Relaxed crystal structures

Eu2CuS3 (Cmcm), relaxed in PBE:
{"group": "Cmcm", "cell": {"a": 3.934, "b": 12.638, "c": 10.684}, "sites": [["Eu", "4c", 0, 0.7528, 0.25], ["Eu", "4a", 0, 0, 0], ["Cu", "4c", 0, 0.477, 0.25], ["S", "4c", 0, 0.0826, 0.25], ["S", "8f", 0, 0.3563, 0.0843]]}

Eu4Cu2S5 (P-3m1), relaxed in PBE:
{"group": "P-3m1", "cell": {"a": 4.061, "c": 16.817}, "sites": [["S", "1a", 0, 0, 0], ["Eu", "2d", "2/3", "1/3", 0.1017], ["S", "2d", "1/3", "2/3", 0.204], ["Eu", "2c", 0, 0, 0.3055], ["S", "2d", "2/3", "1/3", 0.4095], ["Cu", "2d", "1/3", "2/3", 0.4481]]}

Gd4Cu2S7 (C2/m), relaxed in PBE:
{"group": "C2/m", "cell": {"a": 12.997, "b": 3.875, "c": 11.634, "beta": 104.7}, "sites": [["Gd", "4i", 0.2929, 0, 0.1734], ["Gd", "4i", 0.1118, 0, 0.4129], ["Cu", "4i", 0.5057, 0, 0.1146], ["S", "4i", 0.3415, 0, 0.9478], ["S", "4i", 0.9612, 0, 0.2044], ["S", "4i", 0.2577, 0, 0.6435], ["S", "2d", 0, 0.5, 0.5]]}

Gd3CuS5 (Cmc21), relaxed in PBE:
{"group": "Cmc2_1", "cell": {"a": 3.863, "b": 16.519, "c": 11.774}, "sites": [["Gd", "4a", 0, 0.8221, 0], ["Gd", "4a", 0, 0.8847, 0.336], ["Gd", "4a", 0, 0.1114, 0.179], ["Cu", "4a", 0, 0.4511, 0.1036], ["S", "4a", 0, 0.3173, 0.17], ["S", "4a", 0, 0.3012, 0.8339], ["S", "4a", 0, 0.9878, 1.0117], ["S", "4a", 0, 0.6557, 0.009], ["S", "4a", 0, 0.506, 0.2797]]}

Gd2CuS4 (C2/m), relaxed in PBE:
{"group": "C2/m", "cell": {"a": 12.77, "b": 3.804, "c": 12.832, "beta": 97.53}, "sites": [["Gd", "4i", 0.2668, 0, 0.1544], ["Gd", "4i", 0.0729, 0, 0.373], ["Cu", "4i", 0.4928, 0, 0.106], ["S", "4i", 0.3505, 0, 0.9594], ["S", "4i", 0.9397, 0, 0.1931], ["S", "4i", 0.2979, 0, 0.6872], ["S", "4i", 0.4255, 0, 0.4496]]}
